Relaxed structures: amorphous Ge38Sb19S43

A learned potential made each cell by melting and quenching, and DFT then relaxed it at 0 K.

A cell of the glass, with its volume free (Ge37S42Sb18), relaxed in r2SCAN+rVV10:
97
Lattice="13.4621 0 0 0 13.4621 0 0 0 13.4621" pbc="T T T"
Sb 4.22 2.3 0.019
S 6.708 7.898 0.122
S 11.961 6.315 0.467
Ge 2.168 8.298 0.565
S 10.936 2.639 0.793
S 3.09 6.049 0.765
Ge 1.919 12.602 0.933
Ge 6.309 0.832 0.979
S 6.727 4.398 1.01
Sb 8.839 5.709 1.057
Ge 11.349 0.57 1.544
Ge 1.416 4.538 1.569
Sb 10.978 9.99 1.714
Ge 6.257 11.816 1.688
Sb 8.151 9.347 2.068
Ge 3.78 11.617 2.169
Ge 7.454 2.687 2.372
Sb 0.586 0.751 2.541
Sb 2.948 2.488 2.603
Ge 12.765 5.713 2.588
Ge 4.513 5.801 2.663
S 5.002 8.161 2.737
Sb 9.944 3.618 2.812
Ge 2.972 9.317 2.806
S 0.046 7.817 2.967
S 8.584 7.086 3.078
S 9.992 0.302 3.309
Ge 10.136 11.546 3.815
S 0.368 11.005 3.986
S 6.566 12.133 4.025
Sb 4.002 13.286 4.233
S 2.673 5.916 4.265
S 6.4 2.9 4.486
Ge 1.608 8.086 4.644
Ge 7.988 10.432 4.744
Ge 1.318 12.9 4.812
S 0.026 3.368 4.874
Sb 5.911 8.149 5.142
Ge 11.844 4.952 5.323
Ge 12.044 11.309 5.398
Sb 4.553 5.599 5.848
S 4.333 9.914 5.828
S 3.103 2.706 6.119
Ge 7.595 3.373 6.338
S 11.272 9.394 6.257
S 13.367 6.558 6.446
S 8.019 5.645 6.452
Sb 12.891 0.081 6.826
Ge 0.886 2.789 6.932
Sb 9.853 2.043 7.005
S 7.703 13.444 7.172
S 1.099 10.09 7.302
S 11.103 4.143 7.491
Ge 3.045 9.084 7.474
Ge 3.124 6.647 7.786
Sb 8.613 11.19 7.822
Ge 1.102 5.19 7.861
Ge 12.747 8.518 7.884
Ge 4.16 2.257 8.012
S 6.994 8.446 7.983
S 6.124 3.352 8.127
S 4.377 0.041 8.167
Ge 8.276 6.63 8.481
S 10.4 7.279 8.63
Ge 10.954 12.501 8.672
Sb 1.211 12.453 8.962
Ge 6.469 0.012 9.106
S 4.165 10.101 9.218
Ge 12.306 3.175 9.481
S 4.587 6.402 9.479
Ge 9.289 2.144 9.694
S 2.933 3.075 9.704
Ge 5.578 8.447 9.791
S 13.39 5.324 9.887
S 12.566 11.22 9.886
S 7.156 11.49 9.859
S 10.424 0.319 10.456
S 7.715 5.974 10.588
S 10.44 3.729 10.773
Sb 6.855 2.045 10.858
Sb 0.647 0.923 11.079
Sb 10.635 7.17 11.123
Ge 2.551 10.607 11.178
Ge 3.948 4.558 11.281
S 12.706 8.533 11.344
S 9.214 9.26 11.323
Ge 7.333 8.089 11.526
Ge 1.476 5.312 11.708
S 4.234 12.137 11.809
S 3.345 8.624 12.104
Ge 12.804 12.235 12.067
Ge 2.829 0.291 12.475
S 7.734 0.651 12.672
Ge 0.25 7.215 12.855
S 0.767 3.602 13.051
Sb 10.432 12.108 13.33
S 0.718 10.921 13.406

A cell of the glass, with its volume free (Ge39S44Sb20), relaxed in r2SCAN+rVV10:
103
Lattice="13.7405 0 0 0 13.7405 0 0 0 13.7405" pbc="T T T"
Sb 4.482 10.56 0.016
Sb 13.681 9.63 0.41
S 7.832 13.264 0.413
S 5.082 4.661 0.504
S 10.997 5.952 0.561
Ge 3.828 8.02 0.581
Ge 1.512 3.797 0.723
Ge 13.042 2.703 0.858
Sb 3.837 2.569 1.249
Ge 10.603 3.575 1.34
Ge 7.485 7.982 1.251
Sb 1.901 13.349 1.4
S 7.411 10.188 1.517
S 11.383 12.652 1.581
Ge 13.471 11.818 2.004
Ge 9.508 6.764 2.062
Sb 1.764 8.404 2.225
Sb 5.357 6.886 2.499
Ge 6.805 2.614 2.64
Ge 8.049 13.46 2.627
Sb 3.49 11.132 2.666
Sb 1.584 5.479 2.787
S 13.49 1.656 2.87
S 9.034 1.666 3.042
S 8.379 5.044 2.992
S 5.847 0.312 3.188
S 11.532 9.369 3.199
S 12.878 5.265 3.291
Ge 6.124 10.626 3.446
Ge 10.576 7.552 4.115
Ge 12.455 3.036 4.291
Ge 4.022 3.831 4.317
S 5.432 8.648 4.28
Sb 8.64 11.424 4.268
S 0.247 11.608 4.256
S 6.318 3.344 4.872
Ge 12.789 9.894 4.933
Sb 7.454 6.032 5.137
S 8.784 8.209 5.229
S 3.233 1.64 5.253
S 11.712 0.068 5.377
Ge 12.438 6.462 5.396
S 0.247 8.138 5.629
Sb 5.623 0.635 5.773
S 0.526 3.348 5.812
S 3.55 5.587 5.831
Sb 10.193 1.961 5.876
S 4.276 12.158 5.913
S 8.117 13.021 6.142
S 9.465 4.9 6.163
S 11.221 10.455 6.586
Ge 2.31 2.491 7.21
Ge 13.286 4.895 7.176
S 3.518 9.046 7.245
Ge 11.858 12.628 7.272
S 6.923 10.036 7.58
Ge 4.743 10.839 7.599
S 0.327 12.221 7.6
Ge 11.514 3.226 7.929
S 11.485 7.113 8.006
Ge 8.657 11.696 8.037
Sb 3.817 5.127 8.211
Ge 9.584 5.907 8.163
Ge 0.917 0.578 8.33
S 7.484 6.567 8.508
S 4.958 1.193 8.604
Ge 1.228 5.952 8.714
Ge 11.872 9.294 8.747
Ge 4.378 7.7 8.926
Sb 6.877 2.821 9.023
S 12.613 1.667 9.291
Ge 6.711 8.554 9.405
Ge 10.916 13.717 9.392
S 10.118 4.184 9.525
Sb 1.029 8.683 9.569
S 4.28 11.418 9.725
S 9.836 9.193 9.81
S 7.589 12.76 9.964
Ge 5.367 13.339 10.086
Ge 8.693 1.118 10.31
S 1.656 0.053 10.363
Ge 0.643 11.669 10.509
Sb 13.728 4.71 10.74
S 3.182 8.28 10.779
S 5.429 5.762 11.045
S 3.415 2.965 11.157
Ge 11.824 12.138 11.206
Ge 9.807 10.629 11.641
Ge 5.854 3.525 11.676
Sb 7.084 9.928 11.81
Sb 13.596 7.36 11.919
Sb 10.658 7.223 11.986
S 5.421 0.276 12.162
Ge 2.126 4.562 12.221
Ge 3.271 1.117 12.655
Ge 3.974 6.08 12.734
S 7.357 7.667 12.766
Ge 9.217 0.925 12.906
Sb 1.843 11.434 12.977
S 13.367 1.041 13.083
Ge 11.48 13.568 13.231
S 9.225 3.15 13.286
S 10.47 9.247 13.341

A cell of the glass, with its volume free (Ge37S42Sb18), relaxed in r2SCAN+rVV10:
97
Lattice="13.4921 0 0 0 13.4921 0 0 0 13.4921" pbc="T T T"
Ge 1.072 0.017 0.047
S 9.587 0.166 0.016
Sb 2.284 8.059 0.184
Ge 6.929 8.264 0.209
Sb 0.884 5.535 0.278
Ge 5.517 10.221 0.639
S 6.083 1.826 0.712
Ge 10.189 6.526 0.678
S 0.212 1.952 1.053
Sb 5.979 5.928 1.07
Ge 9.091 8.763 1.234
S 7.115 11.722 1.222
Ge 3.805 2.029 1.444
S 12.697 9.045 1.425
Ge 12.44 6.807 1.68
S 12.187 12.194 1.976
S 2.304 4.838 2.241
Ge 3.536 6.738 2.225
Ge 9.255 0.363 2.282
S 3.752 13.261 2.493
Ge 12.585 0.832 2.584
Ge 7.014 1.313 2.68
S 4.55 9.826 2.668
S 10.7 1.988 2.936
Ge 7.509 6.872 3.327
Ge 1.832 11.928 3.314
Ge 10.367 11.864 3.35
Sb 8.759 9.612 3.749
S 6.734 3.213 3.847
Ge 5.586 13.193 3.856
S 9.385 5.5 4.017
Ge 6.204 10.754 3.967
Ge 13.106 6.997 4.115
S 1.164 8.588 4.051
S 0.465 0.303 4.318
S 5.773 6.178 4.609
Ge 3.287 7.801 4.665
S 13.368 3.38 4.816
Ge 1.833 2.179 5.009
S 11.499 8.238 5.229
S 11.327 12.078 5.345
S 8.279 13.264 5.41
Sb 8.492 3.518 5.57
S 2.738 5.5 5.635
S 2.32 11.9 5.641
S 4.926 0.62 5.824
Ge 0.429 5.317 5.755
Ge 10.088 6.675 5.869
S 5.744 9.93 6.04
Ge 9.376 11.424 6.434
Ge 6.945 5.756 6.481
S 8.243 7.631 6.664
Ge 0.418 9.996 6.817
Ge 3.745 10.633 6.766
Ge 6.786 0.202 6.988
S 11.379 1.775 7.191
S 10.659 5.038 7.196
S 1.358 1.505 7.533
S 2.498 8.953 7.517
S 4.588 3.293 7.784
Ge 3.628 5.289 7.779
S 7.705 2.083 7.987
S 5.478 6.546 8.06
Sb 13.026 5.396 8.282
S 13.366 11.974 8.361
Ge 13.061 2.64 8.465
S 4.099 11.938 8.533
Ge 9.746 1.16 8.558
S 12.806 8.598 8.638
S 9.568 12.442 8.616
Sb 6.617 11.797 8.856
Sb 3.303 1.689 9.088
S 2.14 5.588 9.357
Ge 12.018 10.599 9.773
Sb 9.209 7.385 10.056
Ge 1.292 12.304 10.201
Sb 4.907 9.134 10.27
Ge 0.948 8.384 10.374
S 9.9 1.531 10.735
Sb 7.997 4.883 10.863
Ge 13.252 2.378 10.967
Sb 10.887 3.773 11.12
Sb 5.908 13.415 11.182
Sb 2.314 3.324 11.351
Ge 7.375 8.777 11.374
S 12.934 6.834 11.53
S 0.331 10.482 11.464
S 8.659 10.695 11.506
S 13.166 0.182 11.57
Ge 4.052 7.215 11.901
Sb 5.253 4.837 11.955
Ge 10.895 7.665 12.091
Sb 4.081 11.255 12.082
S 2.973 1.222 12.721
Ge 7.839 12.457 12.733
Sb 10.997 10.035 13.305
Sb 9.159 4.13 13.467

A cell of the glass, with its volume free (Ge39S44Sb20), relaxed in r2SCAN+rVV10:
103
Lattice="13.8461 0 0 0 13.8461 0 0 0 13.8461" pbc="T T T"
Ge 10.076 3.788 0.248
Ge 12.931 7.307 0.463
S 7.065 6.846 0.703
S 2.582 0.211 0.93
S 12.721 3.884 0.86
S 9.854 1.514 0.997
Ge 2.169 2.521 1.247
S 7.681 10.499 1.235
Ge 8.928 12.437 1.463
S 4.274 8.533 1.633
Ge 2.844 10.289 1.731
Sb 4.185 4.221 1.904
Sb 6.754 0.314 1.969
S 13.073 12.627 2.043
S 11.074 9.185 2.174
Ge 13.709 2.366 2.32
S 0.803 9.434 2.426
Ge 9.172 4.341 2.617
Ge 4.09 13.707 2.631
Ge 8.077 6.589 2.653
Sb 2.173 5.975 3.033
Ge 11.842 11.091 3.065
Ge 11.952 0.601 3.186
Ge 7.322 10.259 3.436
S 3.746 11.567 3.364
Ge 9.29 8.673 3.536
Ge 5.327 8.716 3.65
S 10.001 12.203 3.617
Sb 7.386 2.605 3.712
Ge 0.361 4.227 3.94
S 12.338 5.724 3.904
S 6.306 6.677 4.097
Ge 0.708 12.544 4.425
Ge 4.833 3.54 4.464
Sb 7.073 12.771 4.486
Ge 0.601 8.997 4.636
Sb 3.221 1.353 4.677
Ge 10.464 4.509 4.719
S 12.924 10.751 5.077
S 12.994 0.196 5.302
Ge 12.809 7.246 5.592
Sb 3.137 8.57 5.62
Sb 9.081 1.068 5.657
Sb 3.245 5.633 5.749
Sb 10.378 8.36 5.977
Sb 4.908 13.523 6.263
Sb 11.346 2.76 6.518
Sb 9.015 5.919 6.457
Sb 0.909 3.973 6.609
S 1.675 12.349 6.796
Ge 1.084 0.911 6.96
Sb 6.699 1.837 7.097
S 7.774 10.942 7.397
Sb 13.259 6.011 7.938
S 0.298 9.318 7.947
Ge 0.007 11.605 8.155
Ge 2.517 8.969 8.277
S 10.256 13.402 8.346
S 4.447 4.271 8.365
Ge 9.433 9.53 8.359
Sb 10.71 4.756 8.494
S 5.954 7.505 8.501
S 13.428 0.816 8.738
S 3.013 1.255 8.7
Ge 11.31 11.373 8.652
Ge 8.259 12.561 8.844
S 6.878 0.418 9.148
Ge 2.437 3.45 9.151
S 2.411 7.006 9.438
Ge 4.507 6.19 9.514
S 4.724 11.863 9.844
S 7.395 3.452 10.049
Ge 7.39 8.486 10.07
Ge 2.944 10.547 10.147
S 1.156 11.965 10.182
Ge 1.29 0.649 10.301
S 11.434 7.877 10.285
S 11.849 11.49 10.807
S 8.245 11.778 10.965
Ge 13.726 8.416 11.13
S 8.382 6.635 11.243
S 10.159 1.56 11.334
Ge 6.102 11.272 11.524
Ge 6.945 4.94 11.646
Sb 7.715 1.674 11.741
S 4.849 5.723 11.689
Ge 11.386 5.9 11.656
S 6.062 9.085 11.894
Ge 10.816 9.662 11.866
S 2.734 9.48 12.089
S 13.756 6.25 12.228
Sb 13.411 3.04 12.456
Ge 3.516 13.43 12.539
S 1.955 3.15 12.933
S 13.103 0.634 13.063
Ge 10.872 0.486 13.169
S 12.829 9.409 13.153
Ge 8.609 8.159 13.346
Sb 1.753 11.412 13.34
S 5.514 12.397 13.339
S 7.358 3.647 13.413
S 10.392 12.182 13.579
S 10.632 6.713 13.824

A cell of the glass, with its volume free (Ge37S42Sb18), relaxed in r2SCAN+rVV10:
97
Lattice="13.4555 0 0 0 13.4555 0 0 0 13.4555" pbc="T T T"
S 3.973 9.165 0.108
Ge 1.406 4.506 0.437
S 6.304 13.074 0.637
Ge 12.997 1.669 0.704
S 8.456 6.664 0.737
Ge 0.198 8.849 0.797
S 2.728 6.198 1.045
Ge 10.271 5.341 1.198
Ge 5.874 6.204 1.192
S 8.612 10.274 1.219
Ge 11.426 13.401 1.416
Sb 6.296 3.512 1.618
S 0.601 10.883 1.791
S 9.543 1.197 1.916
Ge 7.798 12.27 2.305
Sb 3.166 0.372 2.352
S 13.332 7.289 2.371
Sb 13.449 3.491 2.565
Ge 10.246 9.74 2.607
Ge 11.111 7.256 2.661
Sb 3.701 3.181 2.75
Ge 3.244 10.476 2.868
Sb 10.209 3.324 3.138
Sb 12.189 11.565 3.255
S 5.842 11.005 3.536
S 7.572 7.798 3.569
S 3.124 8.31 3.754
Ge 7.638 4.001 3.859
Sb 0.884 0.982 4.037
S 9.242 10.597 4.617
Ge 5.041 13.006 4.615
S 11.166 6.058 4.707
Ge 7.196 9.611 4.784
S 7.071 0.507 4.904
S 1.251 5.472 4.872
S 2.128 11.323 4.915
Ge 7.332 6.169 5.116
Ge 4.225 3.073 5.426
S 13.131 8.913 5.394
Ge 1.897 9.138 5.369
S 10.445 0.312 5.606
Ge 6.7 2.623 5.667
Ge 13.071 6.694 5.793
Ge 10.708 11.472 6.374
Sb 2.661 1.176 6.454
Sb 2.95 5.226 6.681
Ge 9.285 6.262 6.706
S 6.35 9.328 6.773
Sb 3.861 12.029 6.949
S 11.959 3.232 7.047
Ge 5.732 7.028 7.044
S 10.146 8.274 7.153
Ge 11.538 1.05 7.351
S 2.598 8.501 7.352
S 13.361 13.257 7.512
S 8.784 11.637 7.755
Ge 10.107 4.234 7.947
Sb 8.078 2.381 7.981
S 12.978 6.461 7.981
S 5.717 13.408 8.374
S 7.556 6.484 8.478
Ge 0.568 8.655 8.62
Sb 1.265 4.261 8.897
Ge 8.744 8.611 8.963
Ge 2.509 1.896 9.079
S 10.627 0.941 9.454
Sb 6.342 3.973 9.631
Ge 9.729 12.333 9.612
Sb 2.022 11.301 9.806
Sb 6.331 11.323 9.758
Sb 0.554 0.283 9.926
S 4.264 8.508 10.032
S 11.309 10.737 9.98
Ge 4.445 0.772 10.132
S 2.954 5.464 10.196
Ge 10.153 4.952 10.404
Ge 2.183 7.567 10.453
S 10.142 7.278 10.68
S 8.079 12.426 11.109
S 5.795 2.105 11.289
Ge 8.069 4.284 11.631
Sb 4.146 12.068 11.627
Ge 8.176 6.758 11.866
S 7.237 8.869 11.908
Ge 5.175 8.073 11.991
S 0.82 10.941 12.099
Ge 12.057 10.921 12.09
S 11.748 2.433 12.434
S 0.091 5.617 12.388
S 5.321 5.903 12.394
Ge 11.534 4.656 12.481
S 2.674 3.065 12.68
S 10.836 12.637 12.812
Ge 2.153 7.872 13.046
Sb 1.831 0.805 13.11
Ge 7.52 1.439 13.322
S 11.625 9.042 13.303

A cell of the glass, with its volume free (Ge39S44Sb20), relaxed in r2SCAN+rVV10:
103
Lattice="13.7759 0 0 0 13.7759 0 0 0 13.7759" pbc="T T T"
Ge 10.252 2.257 0.118
Ge 2.621 0.638 0.449
Ge 2.054 7.427 0.485
Ge 4.039 4.174 0.785
S 6.935 6.1 0.78
S 6.451 11.266 0.847
Sb 8.973 0.057 0.935
S 1.607 3.812 0.862
Sb 6.553 1.665 1.13
S 2.63 12.083 1.109
Ge 11.965 5.593 1.491
S 9.486 8.613 1.742
Sb 12.37 13.165 1.661
Ge 0.728 5.732 1.811
Ge 5.683 9.365 1.8
S 0.025 9.643 1.824
S 3.237 8.786 1.943
Ge 11.31 3.304 2.094
Ge 7.492 7.655 2.273
Ge 1.752 2.025 2.405
Ge 0.754 11.763 2.35
S 5.251 0.19 2.618
S 4.227 4.907 2.92
Ge 10.97 7.408 2.94
S 9.25 3.423 3.095
Sb 13.024 1.648 3.344
S 5.418 10.617 3.835
Sb 11.055 11.799 3.853
Ge 3.423 3.057 3.989
Sb 12.577 9.295 3.986
Ge 2.434 8.502 4.247
Sb 0.813 6.265 4.414
Ge 7.837 10.592 4.405
Sb 5.734 1.694 4.579
Ge 7.763 6.828 4.591
S 2.185 0.138 4.719
S 10.016 6.611 4.808
S 4.523 7.486 4.848
Ge 1.13 11.98 4.869
Ge 6.702 4.574 5.002
Ge 9.829 3.205 5.245
S 10.034 1.007 5.541
S 11.858 4.123 5.601
S 12.735 12.537 5.591
Ge 2.458 4.55 5.684
S 7.505 8.695 5.93
Ge 5.219 9.475 5.975
S 7.594 12.115 6.218
S 10.568 9.882 6.532
Sb 12.959 2.127 6.569
Sb 4.725 5.723 6.628
S 1.823 10.806 6.649
S 5.093 0.649 6.678
S 8.303 3.981 6.674
Ge 2.819 0.987 6.867
S 12.938 7.583 7.213
Ge 9.084 11.237 7.578
Ge 12.395 11.157 7.667
Ge 9.513 1.121 7.819
Ge 10.67 7.693 7.753
Sb 1.22 3.712 7.878
Ge 2.392 12.55 8.069
Ge 2.875 7.411 8.266
Ge 13.135 5.673 8.395
S 10.571 12.683 8.453
S 11.515 2.304 8.627
Ge 10.871 4.631 9.024
S 5.029 8.25 9.242
S 7.784 10.344 9.166
S 4.205 11.778 9.244
S 1.648 9.215 9.366
S 0.547 12.724 9.439
Sb 5.728 4.166 9.941
S 8.105 6.768 9.89
S 11.076 8.801 9.873
S 2.732 5.891 10.009
S 3.079 1.246 10.079
Ge 3.602 9.826 10.128
Ge 8.948 8.799 10.355
Sb 7.265 0.641 10.521
Ge 0.585 6.34 10.507
Sb 0.695 1.19 10.575
Sb 8.36 3.26 10.718
Ge 6.038 6.729 10.836
Ge 11.746 4.335 11.415
Sb 3.883 2.878 11.784
S 0.182 4.596 11.903
S 11.444 2.108 12.017
Sb 9.127 12.864 12.026
S 0.167 10.421 12.213
Sb 6.901 11.013 12.217
Ge 0.606 8.152 12.291
S 3.652 9.794 12.338
Ge 2.225 11.782 12.396
S 8.518 9.134 12.512
Sb 5.287 0.522 12.606
S 0.625 0.439 12.987
Sb 10.328 5.925 13.1
S 8.63 3.776 13.242
S 12.268 7.912 13.153
S 3.671 6.164 13.259
Ge 5.661 7.565 13.296
Ge 12.109 10.158 13.766
